Relaxed structures: Immm V3B4(001) on Pm-3m Sc3InN(100)

9 cells of V3B4(001) on 4 of Sc3InN(100), with [010] along [010]; the film is strained by +0.1% and −1.8% in the plane and +0.5% along its normal. The learned potential PET-MAD placed the film on the substrate, for up to three pairs of terminations. DFT then relaxed up to 6 Å on each side of the interface, with the rest of the substrate held and the rest of the film rigid, and the same atoms of each slab alone.

The interface (72 B, 12 In, 12 N, 36 Sc and 54 V atoms), relaxed in r2SCAN+rVV10:
186
Lattice="8.9061 0 0 0 8.9061 0 0 0 38.4" pbc="T T F"
Sc 4.452 2.221 6.78
Sc 8.905 2.221 6.78
Sc 2.227 4.449 6.78
Sc 6.68 4.449 6.78
Sc 4.452 6.674 6.78
Sc 8.905 6.674 6.78
Sc 2.227 8.902 6.78
Sc 6.68 8.902 6.78
N 2.226 2.219 6.887
N 6.679 2.219 6.887
N 2.226 6.672 6.887
N 6.679 6.672 6.887
In 0.002 4.45 9.044
In 4.455 4.45 9.044
In 0.002 8.903 9.044
In 4.455 8.903 9.044
Sc 2.229 2.228 9.07
Sc 6.682 2.228 9.07
Sc 2.229 6.681 9.07
Sc 6.682 6.681 9.07
Sc 2.227 0 11.291
Sc 6.679 0 11.291
Sc 0 2.227 11.291
N 2.227 2.227 11.291
Sc 4.453 2.227 11.291
N 6.679 2.227 11.291
Sc 2.227 4.453 11.291
Sc 6.679 4.453 11.291
Sc 0 6.679 11.291
N 2.227 6.679 11.291
Sc 4.453 6.679 11.291
N 6.679 6.679 11.291
In -0.001 0 13.479
In 4.452 0 13.499
Sc 2.251 2.202 13.527
Sc 6.654 2.202 13.527
In -0.001 4.452 13.488
In 4.452 4.453 13.477
Sc 2.251 6.703 13.527
Sc 6.654 6.703 13.527
Sc 8.905 2.139 15.7
N 2.251 2.2 15.711
N 6.651 2.2 15.711
Sc 2.313 4.452 15.691
Sc 6.589 4.452 15.691
N 2.251 6.705 15.711
N 6.652 6.705 15.711
Sc 8.904 6.765 15.7
Sc 6.621 -0.001 15.841
Sc 4.451 2.167 15.83
Sc 4.452 6.737 15.83
Sc 2.282 8.905 15.84
In 8.904 4.452 17.437
In 4.45 4.452 17.809
In 8.904 8.905 17.824
Sc 1.932 2.534 18.141
Sc 6.968 2.535 18.142
Sc 1.933 6.369 18.141
Sc 6.967 6.368 18.142
In 4.449 8.904 18.083
V 8.9 1.434 20.21
V 3.03 4.449 20.211
V 5.865 4.449 20.211
V 8.9 4.449 20.157
V 8.9 7.465 20.209
V 3.034 1.399 20.284
V 5.86 1.4 20.283
V 3.034 7.499 20.285
V 5.86 7.498 20.284
B 1.502 2.947 20.759
B 7.392 2.947 20.759
B 1.502 5.951 20.759
B 7.392 5.951 20.759
B 4.447 2.949 20.943
B 4.447 5.949 20.944
B 1.498 8.902 20.93
B 7.396 8.902 20.929
B 4.447 8.902 21.069
B 1.488 4.449 21.726
B 7.406 4.449 21.726
B 1.476 1.495 21.779
B 7.417 1.495 21.779
B 4.447 4.449 21.827
B 1.476 7.403 21.779
B 7.418 7.404 21.779
B 4.447 1.496 21.87
B 4.447 7.402 21.87
V 2.957 2.971 22.683
V 5.937 2.971 22.683
V 8.9 2.972 22.657
V 2.957 5.928 22.683
V 5.938 5.928 22.683
V 8.9 5.926 22.658
V 2.954 8.902 22.73
V 5.94 8.902 22.73
V 8.9 8.902 22.7
B 1.472 1.488 23.535
B 7.422 1.488 23.535
B 1.471 4.449 23.506
B 7.423 4.449 23.506
B 1.472 7.41 23.536
B 7.422 7.41 23.535
B 4.447 1.488 23.578
B 4.447 4.449 23.553
B 4.447 7.411 23.578
B 1.472 2.97 24.463
B 4.447 2.97 24.488
B 7.422 2.97 24.463
B 1.472 5.928 24.463
B 4.447 5.928 24.488
B 7.422 5.928 24.463
B 1.472 8.902 24.473
B 4.447 8.902 24.498
B 7.422 8.902 24.473
V 2.963 1.48 25.158
V 5.931 1.48 25.158
V 8.9 1.48 25.158
V 2.963 4.449 25.158
V 5.931 4.449 25.158
V 8.9 4.449 25.158
V 2.963 7.418 25.158
V 5.931 7.418 25.158
V 8.9 7.418 25.158
V 1.477 2.965 26.795
V 4.446 2.965 26.795
V 7.415 2.965 26.795
V 1.477 5.933 26.795
V 4.446 5.933 26.795
V 7.415 5.933 26.795
V 1.477 8.902 26.795
V 4.446 8.902 26.795
V 7.415 8.902 26.795
B 2.962 1.48 27.479
B 5.931 1.48 27.479
B 8.899 1.48 27.479
B 2.962 4.449 27.479
B 5.931 4.449 27.479
B 8.899 4.449 27.479
B 2.962 7.417 27.479
B 5.931 7.417 27.479
B 8.899 7.417 27.479
B 2.962 2.964 28.41
B 5.93 2.964 28.41
B 8.899 2.964 28.41
B 2.962 5.933 28.41
B 5.93 5.933 28.41
B 8.899 5.933 28.41
B 2.962 8.902 28.41
B 5.93 8.902 28.41
B 8.899 8.902 28.41
V 1.478 1.48 29.242
V 4.447 1.48 29.242
V 7.416 1.48 29.242
V 1.478 4.449 29.242
V 4.447 4.449 29.242
V 7.416 4.449 29.242
V 1.478 7.418 29.242
V 4.447 7.418 29.242
V 7.416 7.418 29.242
B 2.961 2.965 30.143
B 5.93 2.965 30.143
B 8.898 2.965 30.143
B 2.961 5.933 30.143
B 5.93 5.933 30.143
B 8.898 5.933 30.143
B 2.961 8.902 30.143
B 5.93 8.902 30.143
B 8.898 8.902 30.143
B 2.96 1.478 31.112
B 5.929 1.478 31.112
B 8.898 1.478 31.112
B 2.96 4.447 31.112
B 5.929 4.447 31.112
B 8.898 4.447 31.112
B 2.96 7.416 31.112
B 5.929 7.416 31.112
B 8.898 7.416 31.112
V 1.476 2.965 31.641
V 4.444 2.965 31.641
V 7.413 2.965 31.641
V 1.476 5.933 31.641
V 4.444 5.933 31.641
V 7.413 5.933 31.641
V 1.476 8.902 31.641
V 4.444 8.902 31.641
V 7.413 8.902 31.641

The strained slab of Immm V3B4(001) alone (72 B and 54 V atoms), relaxed in r2SCAN+rVV10:
126
Lattice="8.9061 0 0 0 8.9061 0 0 0 25.6" pbc="T T F"
V 2.96 1.48 7.09
V 5.929 1.48 7.09
V 8.898 1.48 7.09
V 2.96 4.449 7.09
V 5.929 4.449 7.09
V 8.898 4.449 7.09
V 2.96 7.417 7.09
V 5.929 7.417 7.09
V 8.898 7.417 7.09
B 1.476 2.964 7.688
B 4.444 2.964 7.688
B 7.413 2.964 7.688
B 1.476 5.933 7.688
B 4.444 5.933 7.688
B 7.413 5.933 7.688
B 1.476 8.902 7.688
B 4.444 8.902 7.688
B 7.413 8.902 7.688
B 1.476 1.48 8.612
B 4.444 1.48 8.612
B 7.413 1.48 8.612
B 1.476 4.449 8.612
B 4.444 4.449 8.612
B 7.413 4.449 8.612
B 1.476 7.417 8.612
B 4.444 7.417 8.612
B 7.413 7.417 8.612
V 2.96 2.964 9.51
V 5.929 2.964 9.51
V 8.898 2.964 9.51
V 2.96 5.933 9.51
V 5.929 5.933 9.51
V 8.898 5.933 9.51
V 2.96 8.902 9.51
V 5.929 8.902 9.51
V 8.898 8.902 9.51
B 1.476 1.48 10.363
B 4.445 1.48 10.363
B 7.413 1.48 10.363
B 1.476 4.449 10.363
B 4.445 4.449 10.363
B 7.413 4.449 10.363
B 1.476 7.417 10.363
B 4.445 7.417 10.363
B 7.413 7.417 10.363
B 1.476 2.964 11.293
B 4.445 2.964 11.293
B 7.413 2.964 11.293
B 1.476 5.933 11.293
B 4.445 5.933 11.293
B 7.413 5.933 11.293
B 1.476 8.902 11.293
B 4.445 8.902 11.293
B 7.413 8.902 11.293
V 2.96 1.48 11.979
V 5.929 1.48 11.979
V 8.898 1.48 11.979
V 2.96 4.449 11.979
V 5.929 4.449 11.979
V 8.898 4.449 11.979
V 2.96 7.417 11.979
V 5.929 7.417 11.979
V 8.898 7.417 11.979
V 1.475 2.964 13.616
V 4.444 2.964 13.616
V 7.412 2.964 13.616
V 1.475 5.933 13.616
V 4.444 5.933 13.616
V 7.412 5.933 13.616
V 1.475 8.901 13.616
V 4.444 8.901 13.616
V 7.412 8.901 13.616
B 2.959 1.479 14.3
B 5.928 1.479 14.3
B 8.897 1.479 14.3
B 2.959 4.448 14.3
B 5.928 4.448 14.3
B 8.897 4.448 14.3
B 2.959 7.417 14.3
B 5.928 7.417 14.3
B 8.897 7.417 14.3
B 2.959 2.963 15.232
B 5.928 2.963 15.232
B 8.897 2.963 15.232
B 2.959 5.932 15.232
B 5.928 5.932 15.232
B 8.897 5.932 15.232
B 2.959 8.901 15.232
B 5.928 8.901 15.232
B 8.897 8.901 15.232
V 1.476 1.48 16.063
V 4.444 1.48 16.063
V 7.413 1.48 16.063
V 1.476 4.448 16.063
V 4.444 4.448 16.063
V 7.413 4.448 16.063
V 1.476 7.417 16.063
V 4.444 7.417 16.063
V 7.413 7.417 16.063
B 2.958 2.964 16.964
B 5.927 2.964 16.964
B 8.896 2.964 16.964
B 2.958 5.933 16.964
B 5.927 5.933 16.964
B 8.896 5.933 16.964
B 2.958 8.901 16.964
B 5.927 8.901 16.964
B 8.896 8.901 16.964
B 2.958 1.477 17.933
B 5.926 1.477 17.933
B 8.895 1.477 17.933
B 2.958 4.446 17.933
B 5.926 4.446 17.933
B 8.895 4.446 17.933
B 2.958 7.415 17.933
B 5.926 7.415 17.933
B 8.895 7.415 17.933
V 1.473 2.964 18.462
V 4.442 2.964 18.462
V 7.41 2.964 18.462
V 1.473 5.933 18.462
V 4.442 5.933 18.462
V 7.41 5.933 18.462
V 1.473 8.901 18.462
V 4.442 8.901 18.462
V 7.41 8.901 18.462

The interface (72 B, 12 In, 12 N, 36 Sc and 54 V atoms), relaxed in r2SCAN+rVV10:
186
Lattice="8.9061 0 0 0 8.9061 0 0 0 38.4" pbc="T T F"
Sc 2.228 2.226 6.851
Sc 6.681 2.226 6.851
In 4.452 4.449 6.938
In 8.905 4.449 6.938
Sc 2.228 6.679 6.851
Sc 6.681 6.679 6.851
In 4.452 8.902 6.938
In 8.905 8.902 6.938
Sc 0.002 2.224 9.018
N 2.226 2.222 9.032
Sc 4.455 2.224 9.018
N 6.679 2.222 9.032
Sc 2.229 4.449 9.02
Sc 6.682 4.449 9.02
Sc 0.002 6.677 9.018
N 2.226 6.675 9.032
Sc 4.455 6.677 9.018
N 6.679 6.675 9.032
Sc 2.229 8.902 9.02
Sc 6.682 8.902 9.02
Sc 2.229 2.228 11.243
Sc 6.682 2.228 11.243
Sc 2.229 6.681 11.243
Sc 6.682 6.681 11.243
In 0 4.45 11.28
In 4.453 4.45 11.28
In 0 8.903 11.28
In 4.453 8.903 11.28
Sc 2.227 0 13.465
Sc 6.679 0 13.465
Sc 0 2.227 13.465
N 2.227 2.227 13.465
Sc 4.453 2.227 13.465
N 6.679 2.227 13.465
Sc 2.227 4.453 13.465
Sc 6.679 4.453 13.465
Sc 0 6.679 13.465
N 2.227 6.679 13.465
Sc 4.453 6.679 13.465
N 6.679 6.679 13.465
In 4.454 0 15.641
In 4.453 4.453 15.626
In 8.905 4.453 15.629
In 0 0 15.677
Sc 2.235 2.201 15.72
Sc 6.669 2.204 15.722
Sc 2.236 6.705 15.72
Sc 6.669 6.702 15.721
N 2.154 2.159 17.848
N 6.753 2.158 17.843
N 2.154 6.747 17.848
N 6.753 6.749 17.843
Sc 2.264 4.454 17.878
Sc 6.637 4.454 17.905
Sc 2.496 0 18.027
Sc 6.424 0 18.025
Sc 0.001 2.384 17.967
Sc 0.001 6.523 17.965
Sc 4.444 2.412 18.052
Sc 4.444 6.495 18.05
V 1.561 1.56 20.128
V 7.398 1.556 20.13
V 1.561 7.34 20.127
V 7.398 7.344 20.13
V 4.477 4.451 20.198
V 4.479 1.366 20.317
V 1.471 4.45 20.283
V 7.494 4.45 20.287
V 4.479 7.533 20.318
B 0.028 8.903 20.741
B 0.027 2.949 20.786
B 3.032 2.969 20.832
B 5.929 2.971 20.831
B 3.031 5.931 20.832
B 5.929 5.929 20.83
B 0.027 5.951 20.787
B 2.923 8.903 20.8
B 6.033 8.903 20.798
B 0.028 1.466 21.705
B 0.028 7.434 21.705
B 2.967 1.481 21.759
B 5.992 1.482 21.758
B 0.029 4.45 21.772
B 3.017 4.45 21.767
B 5.944 4.45 21.766
B 2.966 7.419 21.759
B 5.993 7.418 21.758
V 1.508 2.96 22.646
V 7.452 2.96 22.646
V 1.508 5.94 22.646
V 7.453 5.939 22.647
V 1.493 8.903 22.627
V 7.467 8.903 22.626
V 4.48 2.964 22.662
V 4.48 5.936 22.661
V 4.48 8.903 22.655
B 0.027 1.478 23.478
B 2.985 1.48 23.499
B 5.976 1.48 23.498
B 0.027 4.45 23.497
B 2.993 4.45 23.504
B 5.967 4.45 23.504
B 0.027 7.422 23.478
B 2.985 7.42 23.499
B 5.976 7.42 23.498
B 0.027 2.961 24.424
B 2.993 2.965 24.432
B 5.968 2.965 24.432
B 0.027 5.939 24.424
B 2.993 5.935 24.432
B 5.968 5.935 24.432
B 0.027 8.903 24.415
B 2.991 8.903 24.429
B 5.97 8.903 24.429
V 1.512 1.481 25.113
V 4.48 1.481 25.113
V 7.449 1.481 25.113
V 1.512 4.45 25.113
V 4.48 4.45 25.113
V 7.449 4.45 25.113
V 1.512 7.419 25.113
V 4.48 7.419 25.113
V 7.449 7.419 25.113
V 0.026 2.966 26.749
V 2.995 2.966 26.749
V 5.964 2.966 26.749
V 0.026 5.934 26.749
V 2.995 5.934 26.749
V 5.964 5.934 26.749
V 0.026 8.903 26.749
V 2.995 8.903 26.749
V 5.964 8.903 26.749
B 1.511 1.481 27.433
B 4.479 1.481 27.433
B 7.448 1.481 27.433
B 1.511 4.449 27.433
B 4.479 4.449 27.433
B 7.448 4.449 27.433
B 1.511 7.418 27.433
B 4.479 7.418 27.433
B 7.448 7.418 27.433
B 1.511 2.965 28.365
B 4.479 2.965 28.365
B 7.448 2.965 28.365
B 1.511 5.934 28.365
B 4.479 5.934 28.365
B 7.448 5.934 28.365
B 1.511 8.902 28.365
B 4.479 8.902 28.365
B 7.448 8.902 28.365
V 0.027 1.481 29.197
V 2.996 1.481 29.197
V 5.964 1.481 29.197
V 0.027 4.45 29.197
V 2.996 4.45 29.197
V 5.964 4.45 29.197
V 0.027 7.418 29.197
V 2.996 7.418 29.197
V 5.964 7.418 29.197
B 1.51 2.965 30.098
B 4.479 2.965 30.098
B 7.447 2.965 30.098
B 1.51 5.934 30.098
B 4.479 5.934 30.098
B 7.447 5.934 30.098
B 1.51 8.903 30.098
B 4.479 8.903 30.098
B 7.447 8.903 30.098
B 1.509 1.479 31.066
B 4.478 1.479 31.066
B 7.447 1.479 31.066
B 1.509 4.448 31.066
B 4.478 4.448 31.066
B 7.447 4.448 31.066
B 1.509 7.416 31.066
B 4.478 7.416 31.066
B 7.447 7.416 31.066
V 0.025 2.966 31.596
V 2.993 2.966 31.596
V 5.962 2.966 31.596
V 0.025 5.934 31.596
V 2.993 5.934 31.596
V 5.962 5.934 31.596
V 0.025 8.903 31.596
V 2.993 8.903 31.596
V 5.962 8.903 31.596
